Relaxed structures: W(110) on ZrN(110) (rock salt structure)

The metal film is strained to fit the substrate, and the learned potential PET-MAD placed it. DFT then relaxed the substrate's upper half and the film's two nearest planes, with the rest of the film rigid.

The substrate's slab alone (18 N and 18 Zr atoms), relaxed in r2SCAN+rVV10:
36
Lattice="3.2365 4.5771 0 -6.4731 4.5771 0 0 0 27.9011" pbc="T T F"
Zr -1.617 2.29 5.529
Zr 1.619 2.29 5.529
N -4.854 4.578 5.5
N -1.617 4.578 5.5
N 1.619 4.578 5.5
Zr -1.617 6.867 5.529
Zr 0.001 0.001 6.931
Zr -3.235 4.578 6.931
Zr 0.001 4.578 6.931
N -3.236 2.29 6.994
N 0.001 2.29 6.994
N -3.236 6.867 6.994
Zr -1.618 2.289 8.633
Zr 1.618 2.289 8.633
N -4.855 4.577 8.634
N -1.618 4.577 8.634
N 1.618 4.577 8.634
Zr -1.618 6.866 8.633
N -3.236 2.289 10.249
N 0.001 2.289 10.249
N -3.236 6.866 10.249
Zr 0.001 0 10.292
Zr -3.236 4.577 10.292
Zr 0.001 4.577 10.292
N -4.855 4.577 11.918
N -1.618 4.577 11.918
N 1.618 4.577 11.918
Zr -1.618 2.288 11.965
Zr 1.618 2.288 11.965
Zr -1.618 6.866 11.965
Zr 0 0 13.375
N -3.236 2.289 13.401
N 0 2.289 13.401
Zr -3.236 4.577 13.375
Zr 0 4.577 13.375
N -3.236 6.866 13.401

The strained film alone (24 W atoms), relaxed in r2SCAN+rVV10:
24
Lattice="3.2365 4.5771 0 -6.4731 4.5771 0 0 0 27.9011" pbc="T T F"
W -1.14 1.539 15.76
W 0.478 3.828 15.76
W -2.219 4.591 15.76
W -4.916 5.354 15.76
W -0.6 6.879 15.76
W -3.297 7.642 15.76
W 1.017 2.302 17.865
W -1.68 3.064 17.865
W -4.377 3.827 17.865
W 2.635 4.59 17.865
W -0.062 5.353 17.865
W -2.759 6.116 17.865
W -1.14 1.539 20.075
W 0.478 3.827 20.075
W -2.219 4.59 20.075
W -4.916 5.353 20.075
W -0.601 6.879 20.075
W -3.298 7.641 20.075
W 1.017 2.301 22.311
W -1.68 3.064 22.311
W -4.377 3.827 22.311
W 2.636 4.59 22.311
W -0.062 5.353 22.311
W -2.759 6.116 22.311
